Relaxed point defects in RbBa3Ir6O19 (R3)

Each is one defect in a periodic cell, named by the atoms that it adds and removes. Nearby atoms may have rearranged, and its site needn't be the most stable one. Unless it was free, the lattice is the bulk crystal's, which may come from another functional.

One O vacancy (Ba6Ir12O37Rb2, net moment 0.3 μB), relaxed in r2SCAN:
57
Lattice="0 7.7398 5.4238 6.7028 3.8699 -5.4238 -6.7028 3.8699 -5.4238" pbc="T T T"
Rb 0 7.74 -8.32
O -4.246 5.298 -7.385
O 4.237 5.283 -7.385
O 0.009 12.638 -7.385
Ir -2.278 5.2 -7.275
Ir 3.339 7.037 -7.275
Ir -1.061 10.983 -7.275
Ir 1.056 4.502 -6.293
Ir -3.332 8.444 -6.293
Ir 2.276 10.273 -6.293
O 1.913 6.242 -6.243
O -2.253 6.831 -6.243
O 0.34 10.145 -6.243
O -2.406 4.185 -5.603
O 4.282 7.434 -5.603
O -1.876 11.601 -5.603
O 2.41 3.765 -5.108
O -4.647 7.64 -5.108
O 2.237 11.814 -5.108
O -0.002 4.935 -4.666
O -2.427 9.144 -4.666
O 2.43 9.14 -4.666
Ba -2.493 6.275 -3.711
Ba 2.515 6.313 -3.711
Ba -0.022 10.631 -3.711
O -1.887 3.859 -2.905
O 4.304 8.046 -2.905
O -2.417 11.314 -2.905
O 2.29 4.06 -2.405
O -4.332 7.597 -2.405
O 2.042 11.563 -2.405
O -4.28 4.864 -2.022
O 4.63 5.472 -2.022
O -0.351 12.884 -2.022
Ba -0.018 2.373 -0.858
Ba -4.638 10.438 -0.858
Ba 4.656 10.408 -0.858
O -2.456 6.318 -0.77
O 2.459 6.324 -0.77
O -0.003 10.577 -0.77
Rb 0 7.74 -0.007
O -0.362 5.164 0.733
O 2.412 8.714 0.733
O -2.05 9.341 0.733
Ir -2.281 5.21 0.862
Ir 3.331 7.03 0.862
Ir -1.051 10.98 0.862
Ir 1.049 4.486 1.83
Ir -3.342 8.458 1.83
Ir 2.293 10.275 1.83
O 1.924 6.212 1.884
O -2.285 6.837 1.884
O 0.361 10.17 1.884
O -0.02 2.843 1.956
O -4.23 10.206 1.956
O 4.251 10.17 1.956
O 0 7.74 5.14
